Relaxed point defects in Mo2Mg4O9 (P-3c1)

Each is one defect in a periodic cell, named by the atoms that it adds and removes. Nearby atoms may have rearranged, and its site needn't be the most stable one. Unless it was free, the lattice is the bulk crystal's, which may come from another functional.

Mo in place of one O atom (Mg32Mo17O71, charge +5, atomic moments summing to 0.9 μB), loosely relaxed in r2SCAN+rVV10:
120
Lattice="10.3138 0 0 5.1569 8.932 0 0 0 13.5069" pbc="T T T"
Mo 1.198 1.417 0.204
Mg 4.771 2.901 0.349
Mg 9.633 3.586 0.336
Mg 7.745 7.283 0.298
Mg 12.996 7.42 0.281
O 8.604 0.132 1.141
O 5.865 7.273 1.127
O 11.053 7.373 1.117
O 5.961 1.328 1.161
O 2.85 2.673 1.172
O 8.157 2.86 1.242
O 5.893 4.476 1.244
O 11.095 4.572 1.16
O 8.604 5.651 1.231
O 3.417 5.734 1.259
O 8.676 8.863 1.289
Mo 0.131 0.039 1.734
Mo 10.333 8.833 1.914
Mo 12.756 4.41 2.113
Mo 7.509 4.398 2.2
Mg 7.792 1.37 2.603
Mg 10.173 5.859 2.562
Mg 5.035 5.958 2.555
Mg 2.632 1.404 2.757
O 9.631 1.212 3.341
O 4.115 4.305 3.343
O 6.611 8.875 3.322
O 4.451 1.203 3.434
O 1.75 3.02 3.45
O 9.224 4.342 3.41
O 6.806 5.831 3.443
O 11.95 5.782 3.401
O 9.572 7.594 3.431
O 11.758 8.852 3.398
O 6.954 2.944 3.483
O 4.361 7.549 3.55
Mg 5.141 2.909 4.249
Mg 7.69 7.426 4.164
Mg 12.826 7.376 4.207
Mg 10.26 2.884 4.258
Mo 2.569 4.446 4.696
Mo 7.71 4.449 4.746
Mo 15.361 8.84 4.791
Mo 10.293 8.878 4.884
O 5.871 1.408 5.643
O 10.987 1.408 5.589
O 3.553 3.068 5.593
O 6.05 4.246 5.615
O 11.237 4.247 5.6
O 8.462 5.996 5.552
O 13.598 5.962 5.563
O 6.107 7.579 5.623
O 8.63 8.791 5.61
O 8.699 3.079 5.661
O 11.242 7.531 5.658
O 13.742 8.816 5.652
Mg 2.537 1.557 6.409
Mg 10.311 5.848 6.473
Mg 5.167 5.899 6.471
Mg 7.751 1.545 6.57
Mg 5.127 3.011 7.097
Mg 10.293 3.039 7.081
Mg 7.741 7.396 7.061
Mg 12.875 7.435 7.134
O 1.672 0.156 7.873
O 4.233 1.375 7.855
O 1.85 2.974 7.897
O 4.247 4.64 7.947
O 9.388 4.686 7.895
O 11.924 5.827 7.906
O 6.742 5.878 7.894
O 6.864 0.187 7.951
O 9.417 1.402 7.953
O 7.007 2.963 7.976
O 4.427 7.494 7.952
O 9.588 7.485 7.986
Mo 0.052 0.034 8.791
Mo 5.186 0.026 8.825
Mo 2.602 4.483 8.82
Mo 7.73 4.489 8.8
Mg 2.602 1.515 9.033
Mg 10.339 5.99 9.287
Mg 5.199 6.061 9.29
Mg 7.807 1.531 9.356
O 8.502 5.93 10.046
O 5.985 1.382 10.119
O 8.676 3.167 10.075
O 11.365 4.531 10.123
O 6.125 4.571 10.127
O 13.733 5.928 10.11
O 11.268 7.595 10.104
O 3.531 0.183 10.21
O 3.383 2.992 10.157
O 5.905 7.742 10.223
O 8.946 0.184 10.286
O 0.94 1.319 10.325
Mg 5.251 3.01 10.984
Mg 10.383 3.057 11.019
Mg 7.747 7.482 10.973
Mg 13.037 7.543 10.981
Mo 7.752 4.505 11.347
Mo 2.673 4.557 11.399
Mo 10.419 8.896 11.43
Mg 2.792 1.554 11.528
Mo 0.064 0.085 11.774
O 6.953 3.103 12.215
O 12.045 3.152 12.241
O 9.471 4.557 12.212
O 4.596 1.536 12.337
O 4.302 4.302 12.349
O 7.076 6.031 12.311
O 12.31 6.054 12.334
O 9.451 7.564 12.286
O 12.076 8.82 12.337
O 14.61 7.544 12.414
O 7.083 8.875 12.555
O 9.736 1.798 12.682
Mg 10.483 6.019 13.098
Mg 5.272 5.853 13.208
Mg 7.702 1.5 13.281

O in place of one Mg atom (Mg31Mo16O73, charge +2), loosely relaxed in r2SCAN+rVV10:
120
Lattice="10.3138 0 0 5.1569 8.932 0 0 0 13.5069" pbc="T T T"
Mg 5.176 2.896 0.185
Mg 10.329 2.993 0.213
Mg 12.842 7.425 0.214
Mg 7.737 7.491 0.195
O 3.288 2.929 0.983
O 8.655 0.149 1.1
O 0.925 1.345 1.141
O 6.062 4.571 1.088
O 11.244 4.62 1.112
O 8.672 5.821 1.087
O 3.53 5.855 1.122
O 5.862 7.429 1.138
O 3.468 0.128 1.184
O 6.16 1.36 1.167
O 8.457 2.987 1.181
O 11.019 7.382 1.157
Mo 2.638 4.37 1.867
Mo 7.692 4.517 1.871
Mo 15.431 8.92 1.904
Mo 10.317 8.921 2.055
Mg 2.545 1.412 2.549
Mg 10.34 5.889 2.545
Mg 5.114 5.963 2.539
Mg 7.758 1.513 2.599
O 2.05 3.189 3.163
O 4.059 4.505 3.237
O 6.954 5.735 3.247
O 4.38 1.453 3.307
O 4.388 7.598 3.293
O 11.932 8.884 3.333
O 9.591 1.131 3.38
O 6.994 3.197 3.364
O 9.101 4.508 3.366
O 12.072 5.629 3.419
O 9.524 7.511 3.353
O 6.613 8.889 3.356
Mg 7.687 7.39 4.14
Mg 5.093 3.1 4.18
Mg 12.894 7.3 4.168
Mo 5.14 0.069 4.62
Mo 7.851 4.35 4.825
Mo 12.562 4.344 4.913
Mo 15.422 8.874 4.853
O 11.328 3.117 5.214
O 5.866 1.572 5.522
O 6.146 4.336 5.521
O 13.66 5.992 5.539
O 6.074 7.408 5.503
O 8.636 8.772 5.512
O 3.6 3.165 5.607
O 8.38 5.948 5.555
O 11.302 7.736 5.572
O 13.777 8.795 5.603
O 8.616 3.057 5.729
O 0.773 1.037 5.87
O 11.456 5.172 6.086
Mg 5.091 5.857 6.425
Mg 10.1 6.377 6.421
Mg 2.652 1.556 6.48
Mg 7.649 1.423 6.554
Mg 10.38 3.125 6.99
Mg 12.895 7.315 6.971
Mg 5.134 2.969 7.054
Mg 7.593 7.474 7.081
O 6.802 0.111 7.949
O 4.189 1.36 7.903
O 9.354 1.392 7.933
O 6.992 2.937 7.928
O 1.898 2.981 7.917
O 4.269 4.593 7.918
O 6.759 5.804 7.883
O 4.463 7.437 7.906
O 9.502 7.444 7.939
O 1.662 0.129 7.979
O 9.373 4.627 7.957
O 12.092 5.995 8.259
Mo 5.15 0.009 8.849
Mo 10.283 0.016 8.828
Mo 7.729 4.449 8.829
Mo 12.911 4.505 8.861
Mg 5.183 5.954 9.225
Mg 2.562 1.511 9.255
Mg 7.716 1.491 9.285
Mg 10.286 5.929 9.287
O 3.549 0.031 10.14
O 0.8 1.374 10.146
O 5.93 1.417 10.123
O 8.516 3.058 10.143
O 11.262 4.409 10.148
O 6.146 4.478 10.137
O 8.498 5.878 10.132
O 5.934 7.546 10.142
O 13.825 8.922 10.127
O 3.361 3.083 10.151
O 3.525 5.787 10.242
O 11.057 7.516 10.152
Mg 12.889 7.401 10.935
Mg 10.301 2.949 10.992
Mg 5.14 3.004 10.981
Mg 7.716 7.466 10.976
Mo 7.744 4.475 11.406
Mo 12.862 4.463 11.425
Mo 10.318 8.93 11.403
Mo 15.441 8.926 11.399
O 4.458 1.5 12.333
O 9.576 1.516 12.341
O 6.779 3.099 12.337
O 11.914 3.056 12.343
O 9.4 4.339 12.336
O 7.01 5.981 12.346
O 12.161 5.985 12.303
O 9.33 7.578 12.337
O 14.482 7.567 12.34
O 6.798 8.779 12.342
O 11.975 8.773 12.311
O 4.225 4.265 12.365
Mg 2.592 1.462 13.104
Mg 7.697 1.476 13.145
Mg 5.107 5.931 13.072
Mg 10.321 5.995 13.156

O in place of one Mg atom (Mg31Mo16O73, charge +4), loosely relaxed in r2SCAN+rVV10:
120
Lattice="10.3138 0 0 5.1569 8.932 0 0 0 13.5069" pbc="T T T"
Mg 10.314 2.966 0.249
Mg 7.74 7.477 0.228
Mg 5.19 2.946 0.252
Mg 12.89 7.39 0.252
O 3.661 5.789 0.961
O 8.66 0.141 1.115
O 3.297 2.923 1.054
O 11.261 4.549 1.148
O 6.097 4.588 1.099
O 8.685 5.827 1.072
O 5.887 7.436 1.121
O 3.47 0.135 1.172
O 0.926 1.35 1.165
O 6.136 1.363 1.157
O 8.446 2.968 1.17
O 11.036 7.408 1.168
Mo 2.686 4.499 1.83
Mo 7.744 4.53 1.875
Mo 15.438 8.893 1.906
Mo 10.318 8.9 2.072
Mg 5.16 5.932 2.546
Mg 2.538 1.515 2.589
Mg 7.739 1.543 2.617
Mg 10.45 5.83 2.9
O 12.429 5.874 3.032
O 4.088 4.431 3.208
O 4.368 1.396 3.339
O 1.902 3.282 3.299
O 9.07 4.457 3.342
O 6.978 5.75 3.265
O 4.434 7.602 3.277
O 1.455 0.015 3.38
O 6.757 0.01 3.366
O 9.57 1.144 3.392
O 6.979 3.208 3.388
O 9.505 7.52 3.375
Mg 7.677 7.413 4.131
Mg 5.122 3.046 4.166
Mg 12.922 7.408 4.166
Mo 5.118 0.032 4.688
Mo 10.28 0.042 4.84
Mo 7.844 4.365 4.842
Mo 12.601 4.419 4.795
O 11.014 5.362 4.837
O 6.145 4.371 5.548
O 13.56 5.959 5.516
O 6.05 7.487 5.507
O 5.864 1.552 5.572
O 3.693 3.184 5.562
O 8.38 5.953 5.581
O 11.277 7.722 5.631
O 8.59 8.839 5.557
O 13.789 8.763 5.586
O 8.631 3.063 5.738
O 10.998 1.21 5.879
O 11.669 3.468 5.961
Mg 2.586 1.748 6.386
Mg 5.06 5.904 6.401
Mg 7.657 1.429 6.518
Mg 10.275 5.995 6.497
Mg 5.167 3.049 6.97
Mg 12.889 7.298 7.003
Mg 7.608 7.475 6.983
Mg 10.232 2.891 7.161
O 6.761 0.075 7.897
O 9.259 1.296 7.945
O 4.197 1.365 7.879
O 4.193 4.604 7.906
O 9.374 4.617 7.908
O 6.758 5.818 7.893
O 11.871 5.803 7.905
O 4.41 7.397 7.894
O 9.546 7.458 7.877
O 6.976 2.922 7.961
O 1.648 0.061 8.057
O 1.81 2.869 8.169
Mo 5.114 0.014 8.632
Mo 12.854 4.406 8.849
Mo 7.711 4.467 8.818
Mo 15.436 8.884 8.851
Mg 5.111 5.92 9.221
Mg 7.707 1.478 9.331
Mg 10.315 5.963 9.293
Mg 2.553 1.433 9.381
O 5.864 1.238 10.116
O 8.53 3.075 10.126
O 6.134 4.478 10.125
O 13.66 5.807 10.126
O 8.528 5.872 10.111
O 11.023 7.665 10.128
O 8.848 8.904 10.131
O 11.053 1.378 10.157
O 3.428 3.031 10.156
O 11.273 4.526 10.184
O 5.874 7.486 10.163
O 13.823 8.91 10.162
Mg 5.196 2.957 10.942
Mg 7.695 7.442 10.922
Mg 10.298 2.987 10.994
Mg 12.864 7.388 10.951
Mo 2.586 4.407 11.421
Mo 7.748 4.471 11.399
Mo 15.447 8.928 11.428
Mo 10.321 8.889 11.603
O 4.45 1.445 12.35
O 6.775 3.073 12.303
O 11.927 3.058 12.325
O 4.269 4.271 12.304
O 9.395 4.324 12.343
O 7.055 5.996 12.325
O 12.199 5.977 12.341
O 6.846 8.785 12.3
O 9.585 1.512 12.365
O 9.397 7.54 12.371
O 14.477 7.58 12.351
O 11.955 8.795 12.368
Mg 5.16 5.936 13.037
Mg 2.551 1.464 13.224
Mg 7.733 1.528 13.224
Mg 10.386 5.898 13.274

O in place of one Mg atom (Mg31Mo16O73, charge -2), loosely relaxed in r2SCAN+rVV10:
120
Lattice="10.3138 0 0 5.1569 8.932 0 0 0 13.5069" pbc="T T T"
Mg 5.18 3.026 0.294
Mg 7.713 7.418 0.309
Mg 12.92 7.385 0.291
O 8.107 2.803 0.985
O 6.069 1.361 1.144
O 3.608 5.818 1.15
O 3.496 0.126 1.18
O 8.648 0.09 1.155
O 1.036 1.235 1.22
O 3.318 2.942 1.174
O 6.121 4.604 1.244
O 11.368 4.803 1.213
O 8.733 5.903 1.163
O 5.855 7.396 1.153
O 11.052 7.461 1.176
O 9.318 3.347 1.553
Mo 0.017 0.023 2.067
Mo 5.146 0.005 2.083
Mo 2.59 4.464 2.077
Mo 7.823 4.484 2.139
Mg 7.716 1.425 2.469
Mg 2.597 1.481 2.537
Mg 5.199 5.966 2.497
Mg 10.365 6.024 2.526
O 4.381 1.44 3.372
O 9.454 1.376 3.393
O 7.05 3.036 3.416
O 1.765 3.059 3.372
O 4.206 4.506 3.401
O 7.001 5.883 3.376
O 12.155 5.906 3.407
O 4.414 7.541 3.409
O 9.517 7.561 3.4
O 6.807 8.893 3.408
O 11.928 8.914 3.381
O 9.384 4.68 3.556
Mg 5.196 3.009 4.233
Mg 10.288 3.005 4.184
Mg 7.762 7.438 4.297
Mg 12.944 7.466 4.278
Mo 0.035 0.023 4.652
Mo 5.172 0.022 4.657
Mo 7.747 4.483 4.704
Mo 12.894 4.473 4.655
O 5.885 1.541 5.575
O 11.041 1.548 5.557
O 3.549 3.095 5.571
O 8.717 3.118 5.608
O 11.232 4.34 5.584
O 6.06 4.365 5.554
O 13.594 5.986 5.61
O 6.124 7.571 5.602
O 11.281 7.586 5.592
O 8.673 8.817 5.582
O 13.825 8.798 5.601
O 8.426 6.006 5.671
Mg 7.739 1.489 6.449
Mg 2.586 1.491 6.459
Mg 5.145 5.975 6.455
Mg 10.324 5.982 6.455
Mg 5.146 2.991 7.04
Mg 10.328 2.988 7.013
Mg 12.909 7.444 7.049
Mg 7.711 7.418 7.077
O 1.681 0.142 7.909
O 6.813 0.136 7.914
O 4.205 1.373 7.923
O 9.359 1.389 7.918
O 1.865 2.94 7.913
O 7.008 2.933 7.901
O 4.216 4.618 7.888
O 9.41 4.593 7.941
O 6.757 5.788 7.893
O 11.924 5.854 7.929
O 4.477 7.423 7.89
O 9.601 7.419 7.92
Mo 10.314 0.021 8.825
Mo 7.75 4.438 8.839
Mo 12.867 4.461 8.834
Mo 10.307 8.928 8.842
Mg 7.728 1.455 9.244
Mg 5.155 5.947 9.222
Mg 2.586 1.493 9.255
Mg 10.283 5.953 9.267
O 0.828 1.396 10.119
O 5.969 1.376 10.13
O 8.523 3.016 10.118
O 3.454 3.091 10.064
O 6.129 4.467 10.095
O 11.253 4.466 10.122
O 3.391 5.833 10.105
O 8.453 5.916 10.065
O 5.945 7.539 10.097
O 11.105 7.527 10.12
O 13.839 8.83 10.053
O 8.682 8.914 10.12
Mg 5.169 2.98 10.994
Mg 7.695 7.442 11.021
Mg 12.881 7.401 11
Mg 10.308 2.963 11.106
Mo 2.585 4.436 11.411
Mo 7.735 4.467 11.397
Mo 10.281 8.913 11.418
Mo 15.445 8.915 11.402
O 9.484 1.412 12.18
O 12.06 3.032 12.203
O 9.367 4.441 12.185
O 4.423 1.484 12.315
O 6.74 3.093 12.3
O 4.264 4.325 12.342
O 6.994 5.97 12.344
O 12.188 5.955 12.33
O 9.357 7.535 12.328
O 14.508 7.522 12.322
O 11.957 8.741 12.319
O 6.8 8.771 12.339
Mg 7.706 1.416 13.103
Mg 2.52 1.499 13.25
Mg 5.159 5.961 13.231
Mg 10.302 5.879 13.256

O in place of one Mg atom (Mg31Mo16O73, charge -4), loosely relaxed in r2SCAN+rVV10:
120
Lattice="10.3138 0 0 5.1569 8.932 0 0 0 13.5069" pbc="T T T"
Mg 12.888 7.386 0.248
Mg 5.103 2.979 0.294
Mg 7.756 7.395 0.279
O 8.621 0.089 1.24
O 0.993 1.226 1.24
O 6.098 1.358 1.206
O 3.239 2.921 1.166
O 8.292 2.933 1.228
O 6.054 4.605 1.187
O 3.551 5.803 1.208
O 8.681 5.811 1.213
O 5.865 7.399 1.183
O 3.524 0.027 1.277
O 11.098 7.425 1.275
O 11.263 4.647 1.431
Mo 7.75 4.43 2.086
Mo 10.323 8.901 2.115
Mo 15.45 8.919 2.098
Mo 12.88 4.452 2.153
Mg 2.601 1.441 2.504
Mg 5.171 5.929 2.501
Mg 7.711 1.493 2.556
Mg 10.301 5.98 2.561
O 4.36 1.406 3.415
O 9.51 1.428 3.397
O 6.88 3.064 3.441
O 4.181 4.466 3.437
O 9.363 4.469 3.422
O 6.922 5.837 3.421
O 4.405 7.494 3.434
O 6.764 8.904 3.435
O 6.777 0.029 3.45
O 1.847 3.005 3.457
O 12.102 5.902 3.46
O 9.501 7.513 3.454
Mg 5.127 2.979 4.331
Mg 10.34 2.977 4.263
Mg 7.72 7.42 4.304
Mg 12.913 7.467 4.274
Mo 5.14 0.004 4.696
Mo 10.312 0.022 4.679
Mo 7.731 4.447 4.678
Mo 12.874 4.492 4.714
O 5.83 1.521 5.63
O 11.047 1.527 5.625
O 8.69 3.071 5.6
O 6.07 4.338 5.602
O 11.206 4.327 5.609
O 8.446 5.977 5.619
O 13.596 6.014 5.574
O 6.128 7.591 5.638
O 11.266 7.576 5.608
O 8.628 8.799 5.622
O 13.8 8.823 5.565
O 3.522 3.107 5.656
Mg 5.147 5.991 6.446
Mg 2.589 1.481 6.541
Mg 7.681 1.498 6.507
Mg 10.304 5.981 6.504
Mg 10.261 2.942 7.064
Mg 7.721 7.428 7.086
Mg 12.866 7.465 7.085
Mg 5.094 3.039 7.15
O 4.169 4.767 7.743
O 6.782 0.154 7.922
O 9.291 1.36 7.891
O 6.973 2.96 7.93
O 9.4 4.597 7.936
O 6.739 5.823 7.881
O 11.884 5.917 7.897
O 9.576 7.424 7.937
O 4.409 7.46 7.884
O 1.675 0.14 8.006
O 4.153 1.377 7.96
O 1.809 2.926 7.967
Mo 0.007 0.008 8.848
Mo 7.733 4.477 8.837
Mo 12.848 4.462 8.763
Mo 5.116 0.014 8.896
Mg 5.069 5.939 9.199
Mg 7.73 1.454 9.262
Mg 10.288 5.979 9.28
Mg 2.581 1.61 9.481
O 3.814 3.357 9.715
O 8.419 5.963 10.023
O 5.973 1.375 10.133
O 10.917 1.487 10.086
O 8.462 3.06 10.13
O 6.109 4.531 10.101
O 11.253 4.482 10.101
O 13.611 5.795 10.096
O 5.869 7.492 10.11
O 11.117 7.546 10.137
O 13.832 8.832 10.082
O 3.51 0.007 10.152
Mg 5.184 2.962 11.028
Mg 12.878 7.355 11.033
Mg 7.656 7.471 11.005
Mg 10.211 3.036 11.161
Mo 2.589 4.229 11.323
Mo 10.255 0.019 11.41
O 2.59 2.358 11.361
Mo 7.631 4.523 11.397
Mo 10.293 8.89 11.493
O 9.232 4.603 12.138
O 9.431 1.435 12.257
O 4.278 4.285 12.349
O 12.303 5.947 12.332
O 9.304 7.585 12.341
O 6.733 8.84 12.298
O 4.66 1.464 12.404
O 6.767 3.124 12.355
O 6.926 6.05 12.351
O 14.501 7.563 12.374
O 11.995 8.738 12.38
O 11.479 3.593 12.625
Mg 2.051 1.893 13.185
Mg 10.66 5.336 13.192
Mg 5.093 5.927 13.2
Mg 7.701 1.496 13.253

O in place of one Mg atom (Mg31Mo16O73, charge +1, atomic moments summing to 0.9 μB), loosely relaxed in r2SCAN+rVV10:
120
Lattice="10.3138 0 0 5.1569 8.932 0 0 0 13.5069" pbc="T T T"
Mg 5.182 2.909 0.233
Mg 10.305 2.957 0.248
Mg 12.856 7.443 0.218
Mg 7.782 7.489 0.227
O 3.624 5.823 0.981
O 8.634 0.156 1.078
O 0.943 1.356 1.125
O 3.297 2.945 1.055
O 8.437 2.963 1.143
O 6.056 4.565 1.106
O 8.703 5.818 1.063
O 5.933 7.396 1.125
O 3.476 0.157 1.178
O 6.129 1.364 1.165
O 11.257 4.556 1.153
O 11.032 7.394 1.201
Mo 2.676 4.506 1.833
Mo 7.735 4.538 1.867
Mo 15.422 8.894 1.895
Mo 10.32 8.896 2.083
Mg 5.169 5.938 2.526
Mg 2.516 1.503 2.562
Mg 7.757 1.544 2.571
Mg 10.436 5.819 2.897
O 12.412 5.862 3.077
O 4.085 4.445 3.223
O 4.352 1.404 3.338
O 1.911 3.278 3.3
O 9.062 4.437 3.343
O 6.975 5.736 3.279
O 4.437 7.59 3.281
O 1.46 0.002 3.391
O 6.773 0.031 3.366
O 9.576 1.133 3.385
O 6.978 3.194 3.389
O 9.481 7.507 3.378
Mg 5.124 3.046 4.179
Mg 7.665 7.4 4.165
Mg 12.938 7.419 4.184
Mo 5.118 0.028 4.666
Mo 10.309 0.041 4.837
Mo 7.84 4.348 4.847
Mo 12.601 4.418 4.811
O 10.987 5.323 4.866
O 13.555 5.949 5.534
O 6.066 7.464 5.528
O 5.85 1.553 5.564
O 3.697 3.177 5.565
O 6.139 4.365 5.552
O 8.378 5.938 5.589
O 11.286 7.714 5.595
O 8.589 8.828 5.55
O 13.789 8.751 5.591
O 8.62 3.033 5.74
O 0.696 1.206 5.891
O 11.694 3.439 5.967
Mg 2.629 1.691 6.414
Mg 5.068 5.906 6.418
Mg 7.631 1.376 6.521
Mg 10.267 6.068 6.5
Mg 5.135 2.98 7.016
Mg 12.867 7.367 7.039
Mg 7.679 7.477 7.028
Mg 10.225 2.893 7.133
O 6.792 0.099 7.929
O 9.287 1.301 7.94
O 4.158 1.378 7.938
O 6.984 2.941 7.944
O 4.198 4.602 7.912
O 9.367 4.607 7.895
O 6.761 5.823 7.9
O 11.889 5.796 7.879
O 4.413 7.396 7.905
O 9.561 7.431 7.894
O 1.638 0.075 8.028
O 1.768 2.91 8.193
Mo 5.128 0.014 8.832
Mo 7.703 4.459 8.826
Mo 12.85 4.426 8.86
Mo 5.141 8.883 8.863
Mg 5.11 5.925 9.225
Mg 10.294 5.961 9.234
Mg 2.564 1.456 9.334
Mg 7.735 1.468 9.281
O 5.965 1.386 10.124
O 11.069 1.392 10.15
O 8.554 3.068 10.112
O 6.121 4.49 10.13
O 8.524 5.85 10.11
O 13.657 5.831 10.127
O 11.093 7.541 10.109
O 8.681 8.885 10.133
O 3.425 3.056 10.155
O 11.26 4.552 10.19
O 5.894 7.474 10.161
O 13.844 8.908 10.15
Mg 5.179 2.981 10.981
Mg 10.309 2.992 10.99
Mg 7.705 7.411 10.98
Mg 12.867 7.411 10.989
Mo 10.304 0 11.412
Mo 2.581 4.422 11.415
Mo 7.749 4.455 11.389
Mo 10.298 8.92 11.395
O 4.45 1.499 12.312
O 9.578 1.514 12.342
O 6.788 3.085 12.31
O 11.933 3.062 12.32
O 4.265 4.317 12.312
O 9.405 4.326 12.336
O 7.054 5.974 12.333
O 9.363 7.549 12.335
O 14.495 7.576 12.342
O 6.821 8.784 12.313
O 11.958 8.759 12.325
O 12.203 5.963 12.364
Mg 5.178 5.959 13.097
Mg 2.597 1.453 13.193
Mg 7.694 1.467 13.178
Mg 10.349 5.967 13.224

O in place of one Mo atom (Mg32Mo15O73, charge +4), loosely relaxed in r2SCAN+rVV10:
120
Lattice="10.3138 0 0 5.1569 8.932 0 0 0 13.5069" pbc="T T T"
Mg 10.377 2.91 0.206
Mg 5.171 2.978 0.203
Mg 7.646 7.402 0.221
Mg 12.892 7.543 0.232
O 3.457 0.12 1.061
O 8.639 0.181 1.087
O 6.074 1.348 1.15
O 1.002 1.371 1.073
O 8.479 2.935 1.059
O 3.494 5.844 1.084
O 8.693 5.802 1.131
O 5.837 7.392 1.08
O 10.993 7.436 1.143
O 3.296 3.005 1.178
O 6.111 4.594 1.157
O 11.25 4.604 1.16
Mo 5.055 0.005 1.878
Mo 7.797 4.381 1.888
Mo 12.91 4.523 1.884
Mo 10.317 0.017 2.181
Mg 7.715 1.44 2.538
Mg 2.529 1.552 2.542
Mg 5.25 5.977 2.542
Mg 10.296 5.966 2.659
O 1.55 0.015 3.201
O 9.55 1.36 3.195
O 4.4 7.593 3.2
O 4.438 1.273 3.297
O 6.983 3.224 3.294
O 9.181 4.448 3.335
O 4.04 4.468 3.345
O 7.102 5.766 3.29
O 9.597 7.699 3.341
O 11.752 8.877 3.3
O 12.109 3.232 3.414
O 12.181 5.756 3.358
Mg 5.173 2.952 4.142
Mg 13.064 7.496 4.15
Mg 7.725 7.643 4.185
Mg 10.156 2.855 4.277
Mo 12.838 4.437 4.853
Mo 7.609 4.776 4.902
Mo 10.629 8.863 4.914
O 6.637 6.65 5.508
O 12.742 8.868 5.522
O 5.72 1.597 5.644
O 3.48 3.117 5.602
O 8.555 3.241 5.568
O 5.992 4.211 5.614
O 8.833 5.839 5.616
O 13.57 5.951 5.554
O 11.038 7.259 5.587
O 8.814 8.774 5.578
O 11.246 4.265 5.671
O 11.023 1.575 5.879
O 10.403 0.276 6.21
Mg 7.69 1.637 6.437
Mg 2.682 1.389 6.478
Mg 5.15 5.913 6.463
Mg 10.39 5.836 6.718
Mg 7.85 7.31 6.989
Mg 12.749 7.534 7.029
Mg 5.159 2.985 7.156
Mg 10.324 3.038 7.154
O 4.408 7.439 7.743
O 1.84 0.1 7.919
O 4.26 4.656 7.918
O 6.774 0.153 8.04
O 4.194 1.387 7.958
O 9.283 1.533 7.963
O 1.909 2.992 7.971
O 7.016 2.958 7.971
O 9.431 4.592 8.017
O 6.822 5.833 8.027
O 11.977 5.875 7.968
O 9.612 7.4 7.998
Mo 0.04 0.071 8.268
Mo 5.126 0.001 8.884
Mo 2.611 4.483 8.867
Mo 7.725 4.452 8.894
Mg 2.562 1.502 9.309
Mg 7.735 1.46 9.326
Mg 5.178 6.002 9.285
Mg 10.317 5.957 9.361
O 10.993 1.284 9.955
O 5.915 7.715 9.967
O 14.025 8.868 9.984
O 3.532 0.052 10.189
O 5.95 1.387 10.186
O 3.393 3.094 10.151
O 8.507 3.051 10.191
O 6.122 4.483 10.17
O 11.315 4.471 10.15
O 8.556 5.835 10.189
O 3.425 5.866 10.159
O 11.095 7.543 10.185
Mg 10.331 2.951 10.906
Mg 7.697 7.447 10.897
Mg 12.898 7.471 10.916
Mg 5.161 2.98 11.008
Mo 2.59 4.485 11.441
Mo 15.446 8.912 11.386
Mo 5.142 0.002 11.455
Mo 7.742 4.459 11.456
O 9.622 1.467 12.233
O 6.762 8.79 12.225
O 11.937 3.074 12.305
O 7.005 6.006 12.309
O 12.194 5.994 12.347
O 9.32 7.573 12.35
O 14.534 7.584 12.259
O 12.008 8.792 12.32
O 4.43 1.529 12.38
O 6.781 3.084 12.375
O 4.247 4.337 12.378
O 9.42 4.293 12.351
Mg 2.522 1.465 13.143
Mg 10.296 5.964 13.131
Mg 7.762 1.448 13.166
Mg 5.187 5.995 13.174
